Relaxed surfaces of Ta2O5 (C2/m)

Miller indices refer to the conventional cell with roughly a = 51.1 Å, b = 3.8 Å, c = 9.6 Å, beta = 93.6°. A slab's termination, or an adsorbate's site, needn't be the most stable one. Unless it was free, the lattice is the bulk crystal's, which may come from another functional.

A (100) slab (50 O and 20 Ta atoms), relaxed in r2SCAN:
70
Lattice="3.8126 0 0 0 9.4318 0 0 0 38.8972" pbc="T T F"
O 1.906 1.781 7.52
O 0 9.089 7.473
Ta 1.906 9.367 7.984
O 0 2.985 8.989
O 1.906 7.713 9.07
Ta 1.906 2.857 9.199
O 1.906 4.809 9.499
O 1.906 0.773 9.683
Ta 1.906 6.422 10.448
O 0 6.511 10.735
O 1.906 2.614 11.155
O 0 0.47 11.522
Ta 1.906 0.531 11.723
O 1.906 8.063 12.11
O 1.906 5.498 12.466
O 0 3.522 12.798
Ta 1.906 3.638 12.868
O 1.906 1.474 13.38
O 0 6.805 13.917
Ta 1.906 7.102 13.897
O 1.906 3.592 14.807
O 1.906 8.748 14.784
O 0 1.405 15.348
Ta 1.906 1.18 15.421
O 1.906 6.234 15.775
Ta 1.906 4.411 16.574
O 0 4.325 16.835
O 1.906 2.439 17.03
O 1.906 0.063 17.179
O 0 7.558 17.25
Ta 1.906 7.515 17.533
O 1.906 5.623 18.218
Ta 1.906 1.415 18.747
O 0 1.104 18.81
O 1.906 3.202 19.449
O 1.906 7.917 19.449
O 0 5.299 20.087
Ta 1.906 4.988 20.151
O 1.906 0.78 20.679
Ta 1.906 8.32 21.364
O 0 8.277 21.647
O 1.906 6.34 21.718
O 1.906 3.964 21.867
O 0 2.078 22.062
Ta 1.906 1.992 22.323
O 1.906 0.169 23.122
O 0 4.998 23.55
Ta 1.906 5.223 23.477
O 1.906 2.811 24.09
O 1.906 7.087 24.113
Ta 1.906 8.733 25
O 0 9.03 24.98
O 1.906 4.929 25.517
Ta 1.906 2.765 26.029
O 0 2.881 26.099
O 1.906 0.905 26.431
O 1.906 7.772 26.787
Ta 1.906 5.872 27.174
O 0 5.933 27.375
O 1.906 3.789 27.743
O 0 9.323 28.162
Ta 1.906 9.413 28.449
O 1.906 5.63 29.214
O 1.906 1.594 29.398
Ta 1.906 3.546 29.699
O 1.906 8.122 29.827
O 0 3.418 29.908
Ta 1.906 6.468 30.913
O 1.906 4.622 31.377
O 0 6.746 31.424

A (201) slab (100 O and 40 Ta atoms), relaxed in r2SCAN with the first 85 atoms held:
140
Lattice="3.8126 0 0 1.9063 27.6513 0 0 0 33.6852" pbc="T T F"
O 3.813 2.842 11.75
O 1.906 12.391 11.724
Ta 3.813 5.87 11.79
O 1.906 5.592 11.864
Ta 1.906 27.213 11.858
O 3.813 27.082 11.979
O 1.906 22.888 12.416
O 1.906 25.268 12.437
O 3.813 19.069 12.518
O 1.906 15.584 12.669
O 1.906 9.094 12.814
Ta 3.813 15.54 12.786
Ta 3.813 9.278 13.075
O 3.813 7.25 13.256
O 3.813 11.257 13.337
O 3.813 0.674 13.449
O 3.813 13.751 13.525
Ta 3.813 2.694 13.612
O 3.813 4.765 13.661
O 1.906 2.835 13.879
Ta 1.906 24.014 13.928
O 3.813 16.656 14.339
Ta 3.813 18.847 14.378
O 3.813 23.665 14.404
O 1.906 18.647 14.579
O 1.906 25.694 14.947
Ta 3.813 6.222 15.016
O 1.906 6.496 14.996
O 3.813 9.334 14.995
O 1.906 12.173 14.994
Ta 3.813 12.447 14.974
O 3.813 20.626 15.043
O 1.906 0.022 15.411
O 1.906 22.655 15.587
Ta 1.906 27.473 15.612
O 3.813 2.013 15.651
O 1.906 15.834 16.111
Ta 3.813 22.306 16.062
O 3.813 13.904 16.33
Ta 3.813 15.975 16.378
O 3.813 4.917 16.465
O 3.813 17.995 16.541
O 3.813 7.412 16.654
O 3.813 11.419 16.734
Ta 3.813 9.391 16.915
Ta 3.813 3.129 17.204
O 1.906 9.575 17.177
O 1.906 3.084 17.321
O 1.906 27.251 17.472
O 3.813 21.052 17.554
O 3.813 23.432 17.574
O 1.906 19.239 18.011
O 1.906 13.077 18.126
Ta 3.813 19.107 18.132
Ta 3.813 12.799 18.2
O 3.813 15.827 18.24
O 1.906 6.277 18.266
Ta 3.813 6.429 18.448
O 3.813 1.955 18.819
O 3.813 8.488 18.779
O 3.813 4.438 18.972
O 3.813 11.201 19.326
Ta 3.813 22.322 19.264
O 1.906 22.598 19.271
Ta 3.813 0.08 19.387
O 3.813 27.456 19.38
O 3.813 17.965 19.68
O 3.813 20.448 19.833
O 3.813 13.915 19.873
Ta 3.813 15.974 20.204
O 3.813 6.576 20.411
O 1.906 16.125 20.386
Ta 3.813 3.296 20.519
O 1.906 9.326 20.525
Ta 3.813 9.604 20.452
O 1.906 3.164 20.64
O 3.813 1.351 21.098
O 1.906 26.622 21.078
O 3.813 22.802 21.18
O 1.906 19.318 21.33
Ta 3.813 19.274 21.448
O 1.906 12.827 21.475
Ta 3.813 13.011 21.736
O 3.813 10.984 21.917
O 3.813 14.991 21.998
O 1.906 12.267 7.324
Ta 3.813 12.237 7.888
O 3.813 14.258 8.027
O 3.813 10.313 8.102
O 3.813 17.496 8.957
O 1.906 2.673 9.292
O 1.906 8.793 9.305
Ta 3.813 15.55 9.389
Ta 3.813 9.085 9.62
O 1.906 15.613 9.56
O 3.813 12.269 9.703
Ta 3.813 2.766 9.881
O 3.813 4.634 10.154
O 1.906 25.808 10.164
O 1.906 19.097 10.375
O 3.813 23.685 10.384
O 3.813 0.842 10.459
Ta 3.813 18.538 10.562
O 3.813 7.447 10.701
Ta 1.906 24.123 10.787
O 3.813 10.202 11.134
O 3.813 14.342 11.058
O 3.813 16.825 11.278
Ta 3.813 12.428 11.606
O 3.813 17.456 22.119
O 3.813 4.305 22.196
Ta 3.813 6.595 22.246
O 3.813 8.505 22.302
O 1.906 6.459 22.448
Ta 3.813 0.119 22.612
O 3.813 20.425 22.945
Ta 3.813 22.363 22.969
O 3.813 27.462 23.1
O 1.906 22.284 23.297
O 3.813 1.808 23.646
O 3.813 13.05 23.623
Ta 3.813 16.117 23.574
O 1.906 9.937 23.797
O 1.906 16.517 23.822
Ta 3.813 9.714 24.014
O 1.906 26.202 23.996
Ta 3.813 3.667 24.129
O 3.813 5.819 24.124
O 3.813 23.942 24.112
O 1.906 3.643 24.289
Ta 3.813 25.775 24.477
O 3.813 8.205 25.098
O 3.813 15.048 25.12
O 3.813 11.168 25.35
Ta 3.813 13.052 25.471
Ta 3.813 6.288 25.926
O 3.813 4.416 26.032
O 1.906 13.148 26.032
O 3.813 26.015 26.171
O 1.906 6.519 26.461

A (601) slab (200 O and 80 Ta atoms), relaxed in r2SCAN with the first 110 atoms held:
280
Lattice="7.6252 0 0 1.9063 39.1587 0 0 0 27.1321" pbc="T T F"
O 1.906 8.331 11.661
O 5.719 8.331 11.661
O 3.813 20.918 11.672
O 7.625 20.918 11.672
O 1.906 1.045 11.764
O 5.719 1.045 11.764
Ta 3.813 8.115 11.85
Ta 7.625 8.115 11.85
O 1.906 15.346 11.773
O 5.719 15.346 11.773
Ta 3.813 22.875 11.843
Ta 7.625 22.875 11.843
Ta 3.813 0.808 11.904
Ta 7.625 0.808 11.904
Ta 3.813 15.358 11.898
Ta 7.625 15.358 11.898
Ta 3.813 19.028 11.863
Ta 7.625 19.028 11.863
Ta 1.906 32.597 12.018
Ta 5.719 32.597 12.018
O 1.906 18.938 12.131
O 5.719 18.938 12.131
Ta 3.813 4.49 12.205
Ta 7.625 4.49 12.205
Ta 3.813 11.849 12.242
Ta 7.625 11.849 12.242
O 3.813 32.532 12.184
O 7.625 32.532 12.184
Ta 1.906 36.182 12.205
Ta 5.719 36.182 12.205
O 1.906 12.065 12.339
O 5.719 12.065 12.339
O 1.906 4.771 12.358
O 5.719 4.771 12.358
Ta 1.906 29.212 12.425
Ta 5.719 29.212 12.425
O 3.813 36.426 12.382
O 7.625 36.426 12.382
O 3.813 28.962 12.54
O 7.625 28.962 12.54
O 3.813 24.554 12.701
O 7.625 24.554 12.701
O 3.813 2.6 12.846
O 7.625 2.6 12.846
O 3.813 17.046 12.797
O 7.625 17.046 12.797
O 3.813 9.856 12.856
O 7.625 9.856 12.856
O 1.906 34.297 12.953
O 5.719 34.297 12.953
O 3.813 14.081 13.352
O 7.625 14.081 13.352
O 1.906 31.109 13.397
O 5.719 31.109 13.397
O 3.813 7.18 13.566
O 7.625 7.18 13.566
O 3.813 22.41 13.735
O 7.625 22.41 13.735
O 3.813 0.279 13.781
O 7.625 0.279 13.781
O 3.813 19.221 14.18
O 7.625 19.221 14.18
O 3.813 4.505 14.276
O 7.625 4.505 14.276
O 3.813 11.761 14.286
O 7.625 11.761 14.286
O 1.906 36.473 14.335
O 5.719 36.473 14.335
O 1.906 28.965 14.432
O 5.719 28.965 14.432
O 1.906 24.557 14.592
O 5.719 24.557 14.592
O 1.906 17.093 14.75
O 5.719 17.093 14.75
Ta 3.813 24.307 14.707
Ta 7.625 24.307 14.707
O 1.906 2.295 14.794
O 5.719 2.295 14.794
O 1.906 9.589 14.774
O 5.719 9.589 14.774
Ta 3.813 2.511 14.89
Ta 7.625 2.511 14.89
Ta 3.813 9.87 14.927
Ta 7.625 9.87 14.927
Ta 3.813 17.337 14.927
Ta 7.625 17.337 14.927
O 1.906 20.987 14.948
O 5.719 20.987 14.948
O 3.813 34.581 15.001
O 7.625 34.581 15.001
Ta 3.813 20.922 15.115
Ta 7.625 20.922 15.115
Ta 3.813 13.552 15.228
Ta 7.625 13.552 15.228
Ta 1.906 38.161 15.234
Ta 5.719 38.161 15.234
Ta 3.813 6.246 15.283
Ta 7.625 6.246 15.283
Ta 1.906 30.643 15.29
Ta 5.719 30.643 15.29
Ta 1.906 34.491 15.27
Ta 5.719 34.491 15.27
O 1.906 13.315 15.368
O 5.719 13.315 15.368
O 3.813 38.173 15.359
O 7.625 38.173 15.359
O 1.906 6.029 15.471
O 5.719 6.029 15.471
O 1.906 32.601 15.46
O 5.719 32.601 15.46
O 7.625 0.492 7.634
O 3.813 15.343 7.618
O 7.625 15.351 7.622
O 5.719 32.694 7.714
O 1.906 32.775 7.789
O 7.625 4.194 7.854
O 3.813 4.654 7.922
O 5.721 22.949 7.909
O 1.905 22.987 7.901
O 5.719 36.282 7.895
O 2.005 2.409 8.183
O 5.62 2.409 8.183
O 1.914 17.396 8.19
O 5.711 17.396 8.19
O 3.813 11.919 8.284
O 7.625 11.961 8.273
O 5.719 29.443 8.339
O 1.906 29.468 8.347
O 1.906 36.579 8.256
Ta 7.625 2.258 8.407
O 1.909 9.864 8.407
O 5.716 9.864 8.407
O 3.801 34.595 8.486
O 7.637 34.595 8.486
Ta 3.813 16.975 8.577
Ta 7.625 16.972 8.568
Ta 5.719 34.352 8.606
Ta 3.813 2.831 8.717
O 1.913 13.837 8.788
O 5.712 13.838 8.788
O 5.719 25.731 8.804
O 1.907 25.755 8.805
O 3.816 27.612 8.802
O 7.621 27.611 8.802
Ta 1.906 34.485 8.773
Ta 3.813 10.116 8.867
Ta 7.625 10.078 8.942
Ta 7.625 13.745 8.898
Ta 3.813 13.78 8.89
O 1.823 6.074 9.033
O 5.802 6.074 9.033
Ta 5.719 31.179 9.017
Ta 1.906 31.258 8.99
Ta 1.907 38.236 9.003
Ta 5.719 27.647 9.146
Ta 1.906 27.689 9.137
O 3.963 38.229 9.096
O 7.475 38.229 9.096
Ta 7.625 5.492 9.218
Ta 3.813 6.047 9.243
O 3.822 31.312 9.177
O 7.616 31.312 9.177
Ta 5.719 23.928 9.313
Ta 1.906 23.955 9.313
Ta 5.719 37.501 9.275
O 3.813 8.029 9.466
O 7.625 8.368 9.835
O 3.813 23.753 9.933
O 7.625 23.755 9.936
O 7.625 1.25 9.976
O 3.813 15.671 9.957
O 7.625 15.718 9.966
O 3.813 1.488 10.054
O 3.813 18.261 10.143
O 7.625 18.299 10.138
O 1.906 33.052 10.177
O 5.719 33.165 10.189
O 7.625 3.845 10.307
O 3.813 4.042 10.272
O 5.719 35.757 10.309
O 1.906 35.433 10.54
O 3.813 10.59 10.627
O 7.625 10.822 10.613
O 3.813 13.324 10.85
O 7.625 13.393 10.86
O 1.906 27.878 10.972
O 5.719 27.871 10.978
O 1.906 30.664 11.036
O 5.719 30.679 11.026
O 1.906 38.08 11.127
O 3.813 6.236 11.202
O 7.625 6.176 11.172
O 1.906 22.945 11.261
O 5.719 22.938 11.258
O 5.719 38.043 11.363
O 7.625 15.476 15.769
O 7.625 8.124 15.931
O 3.813 30.574 15.871
O 7.625 30.581 15.874
O 3.813 8.184 15.961
O 3.813 15.438 16.005
O 7.625 22.84 16.107
O 3.813 22.855 16.096
O 3.813 25.641 16.16
O 7.625 25.648 16.154
O 3.813 0.968 16.272
O 7.625 1.036 16.282
O 3.813 3.538 16.519
O 7.625 3.77 16.505
O 3.813 18.086 16.592
O 3.812 10.515 16.825
O 7.625 17.762 16.823
O 7.625 10.319 16.86
O 7.625 20.354 16.943
O 3.813 20.467 16.955
O 5.719 35.22 16.994
O 1.906 35.258 16.989
O 7.625 12.872 17.078
O 3.813 13.111 17.156
O 1.906 29.766 17.199
O 5.719 29.764 17.197
O 1.906 37.848 17.175
O 5.719 37.801 17.166
O 3.813 5.992 17.297
O 7.625 6.331 17.666
Ta 3.813 29.563 17.819
Ta 7.625 29.591 17.819
Ta 7.625 8.313 17.889
Ta 3.813 8.868 17.914
Ta 7.625 16.018 17.857
O 1.756 15.289 18.036
O 5.869 15.289 18.036
O 1.897 22.207 17.955
O 5.728 22.207 17.955
Ta 3.813 25.83 17.995
Ta 7.625 25.872 17.986
O 1.99 8.286 18.099
O 5.635 8.286 18.099
Ta 3.812 15.283 18.129
Ta 3.813 22.261 18.143
Ta 7.625 22.34 18.115
Ta 3.813 0.616 18.234
Ta 7.625 0.58 18.242
Ta 3.813 4.282 18.19
O 1.9 0.523 18.344
O 5.726 0.523 18.344
Ta 7.625 4.245 18.265
O 1.902 25.907 18.33
O 5.723 25.908 18.33
O 3.812 27.764 18.327
O 7.625 27.788 18.328
Ta 7.625 11.529 18.415
Ta 3.813 19.034 18.359
Ta 7.625 19.167 18.526
O 1.918 18.924 18.646
O 5.707 18.924 18.646
Ta 1.906 36.543 18.555
Ta 5.719 36.547 18.564
O 1.904 4.496 18.725
O 5.721 4.496 18.725
Ta 3.812 12.102 18.725
O 7.625 2.441 18.848
O 3.813 24.05 18.785
O 7.625 24.076 18.793
O 3.813 2.399 18.86
O 1.808 11.951 18.949
O 5.817 11.951 18.949
O 3.813 16.94 18.876
O 3.805 36.123 18.942
O 7.633 36.123 18.942
O 7.625 9.707 19.21
O 7.625 17.237 19.237
O 3.814 30.531 19.231
O 7.624 30.569 19.223
O 3.813 10.166 19.278
O 3.813 20.743 19.344
O 7.625 20.825 19.418
O 3.813 13.868 19.498
O 1.906 38.176 19.514
O 5.719 38.168 19.51

A (110) slab (150 O and 60 Ta atoms), relaxed in r2SCAN with the first 80 atoms held:
210
Lattice="9.4318 0 0 -1.5144 25.4638 0 0 0 27.8759" pbc="T T F"
O 6.8 19.524 11.623
O 1.408 20.945 11.73
O 4.324 22.436 11.842
O 7.558 22.845 11.873
O 1.103 24.395 11.989
O 6.815 0.213 12.085
O 0.359 1.763 12.201
O 3.593 2.171 12.232
O 6.509 3.662 12.344
O 1.118 5.083 12.451
O 4.378 6.213 12.536
O 7.457 7.451 12.628
O 1.412 8.264 12.69
O 4.971 10.029 12.822
O 8.331 11.537 12.935
O 1.718 13.002 13.045
Ta -0.116 13.436 13.078
O 7.716 14.571 13.163
Ta 2.832 14.685 13.172
O 4.781 15.001 13.195
O 0.758 15.173 13.208
Ta 6.4 15.939 13.266
O 2.611 16.626 13.317
Ta 0.519 17.182 13.359
O 8.05 17.572 13.388
O 5.497 17.93 13.415
Ta 3.63 18.339 13.446
O 1.488 18.839 13.483
Ta 7.1 19.358 13.522
O -0.68 20.229 13.588
O 3.6 20.268 13.591
Ta 1.181 20.869 13.636
O 6.236 21.235 13.663
Ta 4.414 22.034 13.723
O 2.44 22.478 13.757
O 0.062 22.624 13.768
Ta 7.516 22.986 13.795
O 5.624 23.671 13.846
Ta 1.416 24.187 13.885
O 3.202 24.893 13.938
O 7.917 24.893 13.938
Ta 6.502 0.135 13.991
O 2.294 0.651 14.03
Ta 0.402 1.337 14.081
O 7.855 1.698 14.108
O 5.478 1.844 14.119
Ta 3.503 2.288 14.153
O 1.681 3.087 14.213
Ta 6.736 3.453 14.24
O 4.318 4.054 14.285
O 8.598 4.093 14.288
Ta 0.817 4.964 14.353
O 6.429 5.483 14.392
Ta 4.288 5.984 14.43
O 2.42 6.393 14.461
O -0.133 6.75 14.488
Ta 7.398 7.14 14.517
O 5.306 7.696 14.559
Ta 1.517 8.383 14.61
O 7.16 9.149 14.668
O 3.137 9.321 14.681
Ta 5.086 9.637 14.704
O 0.202 9.751 14.713
Ta 8.033 10.886 14.798
O 6.199 11.321 14.831
O -0.414 12.785 14.941
O 2.947 14.293 15.054
O 6.506 16.058 15.186
O 0.46 16.871 15.247
O 3.539 18.109 15.34
O 6.8 19.239 15.425
O 1.408 20.66 15.532
O 4.324 22.151 15.644
O 7.558 22.559 15.674
O 1.103 24.11 15.791
O 5.3 25.391 15.887
O 0.359 1.477 16.003
O 3.593 1.886 16.034
O 6.509 3.377 16.146
O 1.118 4.798 16.253
O 2.978 14.945 7.454
O 3.346 18.765 7.633
O 1.06 21.031 7.844
O 6.511 3.977 8.47
O 0.786 1.398 8.687
O 7.406 14.654 8.698
O 7.461 7.941 8.862
O 5.052 16.934 8.91
O 1.355 13.283 8.973
O 8.231 11.942 9.119
Ta 2.626 14.836 9.141
O 0.387 15.569 9.133
O 5.71 19.271 9.058
Ta -0.428 13.701 9.272
Ta 3.805 18.547 9.271
O -0.933 18.553 9.277
O 5.68 23.87 9.381
O 2.514 16.831 9.47
O -0.134 23.854 9.51
O 4.502 14.264 9.573
Ta 5.887 15.471 9.557
O 3.604 20.731 9.632
Ta 1.251 20.953 9.559
O 2.265 22.721 9.611
O 3.051 0.795 9.735
O 7.682 1.848 9.725
O 1.556 8.258 9.718
Ta 0.623 17.429 9.655
O 1.683 19.066 9.693
O -0.796 21.357 9.806
O 6.207 21.693 9.787
Ta 7.194 19.874 9.866
Ta 4.264 22.446 10.031
O 5.457 1.813 10.134
Ta 6.689 3.62 10.145
Ta 7.543 23.23 10.097
Ta 0.139 1.914 10.208
O 2.67 5.915 10.212
Ta 1.519 24.446 10.211
O 3.569 24.566 10.19
Ta 6.787 0.192 10.291
O 1.852 3.283 10.267
O 8.842 3.872 10.266
O 4.573 4.164 10.326
O 7.285 25.243 10.405
Ta 3.634 2.472 10.476
O 6.425 5.74 10.472
O -0.276 6.502 10.496
Ta 7.462 7.422 10.518
O 5.122 7.982 10.535
O 3.377 10.187 10.638
Ta 0.946 5.122 10.664
Ta 4.491 6.145 10.752
O 6.053 11.626 10.79
O 0.292 10.48 10.865
Ta 7.996 11.271 10.899
O 7.233 9.481 10.96
Ta 5.193 9.962 11.048
Ta 1.716 9.291 11.075
O -0.603 13.284 11.118
O 6.463 16.027 11.213
O 2.701 14.661 11.321
O 0.289 17.164 11.382
O 3.689 18.42 11.562
O 4.337 5.911 16.26
O 7.512 6.837 16.469
O 1.314 8.267 16.542
O 5.045 9.709 16.535
O 8.427 11.046 16.708
Ta 2.657 14.439 16.839
Ta -0.218 13.149 17.035
O 7.503 13.929 16.984
O 1.784 12.789 17.123
O 0.558 14.902 17.059
Ta 3.516 18.039 17.141
Ta 7.026 18.749 17.171
O 4.462 14.57 17.278
O 2.479 16.387 17.3
O 7.728 16.856 17.29
O -0.559 18.963 17.334
O 3.518 19.939 17.349
Ta 1.328 20.52 17.338
Ta 6.302 15.386 17.363
Ta 0.327 17.021 17.489
O 5.316 17.589 17.56
O -0.239 21.382 17.633
O 2.317 22.188 17.607
Ta 1.676 24.076 17.575
Ta 4.646 21.587 17.72
O 5.796 23.198 17.678
O 2.257 0.491 17.801
Ta 0.438 1.147 17.774
O 1.685 18.588 17.82
O 6.171 20.304 17.826
Ta 6.898 3.319 17.915
O 3.377 24.812 17.885
Ta 7.9 22.851 17.989
O 7.523 24.88 17.98
Ta 5.361 25.087 18.029
O 7.94 1.696 18.103
O 8.427 4.651 18.133
Ta 3.353 2.239 18.244
Ta 7.484 6.624 18.238
O 5.316 2.469 18.344
O 1.142 2.793 18.328
O 3.133 4.19 18.304
O 5.521 7.326 18.415
Ta 1.568 8.304 18.357
Ta 1.034 4.911 18.489
O 2.362 6.537 18.534
O 7.428 8.701 18.483
O 3.242 9.075 18.524
Ta 8.206 10.562 18.542
O 6.153 5.042 18.565
O -0.051 6.886 18.62
O 0.228 23.622 18.607
Ta 4.233 5.791 18.703
Ta 5.283 9.274 18.739
O -0.466 12.348 18.741
O 6.421 10.951 18.831
O 0.399 9.625 19.096
O 6.386 15.366 19.078
O 0.296 16.626 19.159
O 4.184 21.768 19.366
O 7.447 22.247 19.519
O 5.338 25.275 19.737
O 3.303 1.705 19.873
O 0.927 4.741 20.192
O 4.25 5.799 20.413
O 5.135 9.217 20.449

A (60-1) slab (200 O and 80 Ta atoms), relaxed in r2SCAN with the first 98 atoms held:
280
Lattice="7.6252 0 0 1.9063 36.9053 0 0 0 27.9343" pbc="T T F"
O 3.813 2.508 11.801
O 7.625 2.508 11.801
O 1.906 4.401 11.909
O 5.719 4.401 11.909
O 3.813 26.058 11.887
O 7.625 26.058 11.887
Ta 1.906 26.217 11.969
Ta 5.719 26.217 11.969
O 1.906 30.581 12.095
O 5.719 30.581 12.095
Ta 3.813 4.515 12.16
Ta 7.625 4.515 12.16
O 0 0 12.49
O 3.813 0 12.49
O 3.813 8.842 12.472
O 7.625 8.842 12.472
O 1.906 28.063 12.508
O 5.719 28.063 12.508
Ta 1.906 32.391 12.82
Ta 5.719 32.391 12.82
O 3.813 6.324 12.885
O 7.625 6.324 12.885
Ta 3.813 10.689 13.011
Ta 7.625 10.689 13.011
O 1.906 10.848 13.093
O 5.719 10.848 13.093
O 3.813 32.504 13.07
O 7.625 32.504 13.07
O 1.906 34.397 13.179
O 5.719 34.397 13.179
O 3.813 14.113 13.373
O 7.625 14.113 13.373
Ta 1.906 22.782 13.507
Ta 5.719 22.782 13.507
Ta 3.813 1.608 13.602
Ta 7.625 1.608 13.602
O 3.813 23.039 13.626
O 7.625 23.039 13.626
O 1.906 25.106 13.561
O 5.719 25.106 13.561
O 1.906 1.772 13.837
O 5.719 1.772 13.837
O 1.906 20.96 13.939
O 5.719 20.96 13.939
O 3.813 3.744 13.995
O 7.625 3.744 13.995
O 3.813 29.359 13.992
O 7.625 29.359 13.992
Ta 1.906 29.241 14.196
Ta 5.719 29.241 14.196
Ta 3.813 7.634 14.31
Ta 7.625 7.634 14.31
O 1.906 7.76 14.311
O 5.719 7.76 14.311
O 1.906 31.264 14.501
O 5.719 31.264 14.501
O 3.813 11.902 14.637
O 7.625 11.902 14.637
O 1.906 17.358 14.591
O 5.719 17.358 14.591
O 3.813 19.238 14.789
O 7.625 19.238 14.789
O 3.813 35.448 14.757
O 7.625 35.448 14.757
O 3.813 9.555 14.855
O 7.625 9.555 14.855
O 1.906 27.448 15.011
O 5.719 27.448 15.011
Ta 1.906 35.266 15.02
Ta 5.719 35.266 15.02
Ta 1.906 19.327 15.05
Ta 5.719 19.327 15.05
O 3.813 0.422 15.226
O 7.625 0.422 15.226
Ta 3.813 13.735 15.3
Ta 7.625 13.735 15.3
O 1.906 14.301 15.465
O 5.719 14.301 15.465
Ta 1.906 25.649 15.514
Ta 5.719 25.649 15.514
O 1.906 23.5 15.577
O 5.719 23.5 15.577
O 1.906 4.614 15.731
O 5.719 4.614 15.731
O 3.813 25.447 15.738
O 7.625 25.447 15.738
O 1.906 33.483 15.735
O 5.719 33.483 15.735
O 3.813 6.561 15.892
O 7.625 6.561 15.892
Ta 3.813 4.412 15.956
Ta 7.625 4.412 15.956
O 3.813 15.76 16.005
O 7.625 15.76 16.005
Ta 1.906 16.326 16.169
Ta 5.719 16.326 16.169
O 1.906 29.639 16.244
O 5.719 29.639 16.244
O 1.906 27.364 6.933
O 1.906 14.328 7.063
O 5.719 14.311 7.054
O 3.813 36.147 7.351
O 7.624 36.147 7.351
Ta 3.816 14.527 7.642
Ta 7.622 14.527 7.641
O 3.813 1.224 7.9
O 7.625 1.225 7.9
Ta 1.906 36.167 7.91
Ta 5.719 36.165 7.913
O 1.906 5.454 7.956
O 5.719 5.454 7.956
O 5.719 24.024 8.126
O 1.906 24.214 8.084
O 3.834 16.21 8.235
O 7.604 16.21 8.235
O 3.963 26.188 8.167
O 7.475 26.188 8.167
O 1.906 34.279 8.185
O 5.719 34.28 8.2
Ta 1.906 26.3 8.281
O 3.828 19.047 8.406
O 7.61 19.047 8.406
Ta 3.813 5.503 8.545
Ta 7.625 5.503 8.545
Ta 5.719 25.916 8.714
O 3.813 32.454 8.699
O 7.624 32.454 8.699
O 3.813 7.391 8.83
O 7.625 7.391 8.83
O 1.906 11.428 9.027
O 5.719 11.427 9.027
O 3.812 3.648 9.077
O 7.625 3.648 9.078
O 3.813 13.487 9.137
O 7.625 13.487 9.137
Ta 1.906 32.547 9.101
Ta 5.719 32.537 9.105
O 1.906 30.641 9.319
O 5.719 30.632 9.328
O 1.906 20.883 9.352
O 5.719 20.89 9.424
O 3.802 22.488 9.466
O 7.636 22.488 9.466
Ta 3.813 11.351 9.59
Ta 7.625 11.351 9.59
Ta 3.782 20.393 9.596
Ta 7.656 20.393 9.596
Ta 3.813 1.856 9.693
Ta 7.625 1.857 9.694
O 1.906 17.438 9.676
O 5.719 17.464 9.732
Ta 5.719 23.017 9.716
Ta 1.906 23.225 9.687
O 1.906 36.511 9.77
O 5.719 36.515 9.772
Ta 3.81 17.467 9.87
Ta 7.627 17.467 9.87
O 1.906 27.37 9.946
O 1.906 1.645 9.989
O 5.719 1.645 9.989
O 3.812 9.619 10.034
O 7.625 9.619 10.034
O 5.719 27.298 10.09
O 3.813 5.682 10.447
O 7.625 5.682 10.447
O 5.719 24.854 10.398
O 1.906 24.896 10.457
O 3.818 29.117 10.552
O 7.62 29.117 10.552
Ta 1.906 29.267 10.644
Ta 5.719 29.27 10.683
Ta 3.812 7.673 10.799
Ta 7.625 7.673 10.8
O 1.906 33.165 10.876
O 5.719 33.155 10.88
O 1.906 7.611 10.976
O 5.719 7.611 10.976
O 3.774 19.133 10.953
O 7.664 19.133 10.953
O 3.805 16.022 11.116
O 7.633 16.022 11.116
O 1.906 13.959 11.226
O 5.719 13.967 11.224
O 3.813 35.155 11.154
O 7.625 35.155 11.154
O 3.814 11.976 11.374
O 7.624 11.976 11.374
Ta 1.906 35.372 11.486
Ta 5.719 35.373 11.486
Ta 3.812 14.19 11.567
Ta 7.626 14.19 11.567
O 1.906 22.605 11.559
O 5.719 22.643 11.566
O 3.813 2.677 16.458
O 7.625 2.677 16.458
Ta 3.813 10.665 16.514
Ta 7.625 10.665 16.514
O 1.906 10.885 16.529
O 5.719 10.892 16.526
O 1.906 20.544 16.545
O 5.719 20.485 16.555
Ta 1.906 31.701 16.558
Ta 5.719 31.694 16.555
O 3.813 31.6 16.748
O 7.625 31.6 16.748
O 1.906 18.128 16.822
O 3.806 12.734 16.855
O 7.632 12.734 16.856
O 5.719 18.083 16.873
O 1.906 35.745 17.004
O 5.719 35.745 17.004
O 3.817 22.384 17.156
O 7.621 22.384 17.156
O 1.906 0.923 17.305
O 5.719 0.923 17.305
Ta 1.906 22.543 17.343
Ta 5.719 22.391 17.428
O 1.906 26.524 17.441
O 5.719 26.456 17.44
Ta 3.813 0.925 17.461
Ta 7.625 0.925 17.46
O 3.814 9.202 17.671
O 7.623 9.202 17.671
O 3.812 5.028 17.839
O 7.626 5.029 17.839
O 1.906 7.223 17.757
O 5.719 7.22 17.757
O 3.814 28.497 17.816
O 7.624 28.497 17.816
Ta 3.813 7.176 18.041
Ta 7.625 7.176 18.041
O 5.719 15.7 18.053
O 1.906 15.899 18.079
Ta 1.906 28.714 18.058
Ta 5.719 28.699 18.083
O 1.906 32.965 18.216
O 5.719 32.953 18.217
O 3.799 19.309 18.297
O 7.639 19.309 18.297
Ta 1.906 19.601 18.376
O 1.906 24.096 18.384
Ta 5.719 19.358 18.537
O 5.719 23.992 18.485
O 1.906 30.535 18.626
O 5.719 30.515 18.647
O 3.813 34.864 18.819
O 7.625 34.864 18.819
O 3.813 2.622 18.934
O 7.626 2.623 18.934
Ta 1.906 35.089 18.907
Ta 5.719 35.088 18.906
O 5.719 21.218 18.988
O 1.906 21.359 18.954
O 3.813 0.024 19.22
O 7.625 0.026 19.22
Ta 1.906 25.845 19.2
Ta 5.719 25.769 19.187
Ta 3.813 4.299 19.603
Ta 7.626 4.299 19.603
O 3.813 6.52 19.737
O 7.626 6.52 19.737
O 3.805 25.631 19.716
O 7.633 25.631 19.716
O 1.906 27.722 19.699
O 5.719 27.677 19.685
Ta 1.906 16.464 19.844
Ta 5.719 15.984 19.931
O 5.719 18.071 19.895
O 1.906 18.278 19.864
Ta 1.906 32.142 19.907
Ta 5.719 32.138 19.908
O 1.907 4.331 20.164
O 5.719 4.331 20.164
O 3.685 16.092 20.351
O 7.753 16.092 20.351
O 3.811 31.775 20.361
O 7.627 31.775 20.361
O 1.906 33.899 20.526
O 5.719 33.896 20.526
O 5.719 14.444 20.763
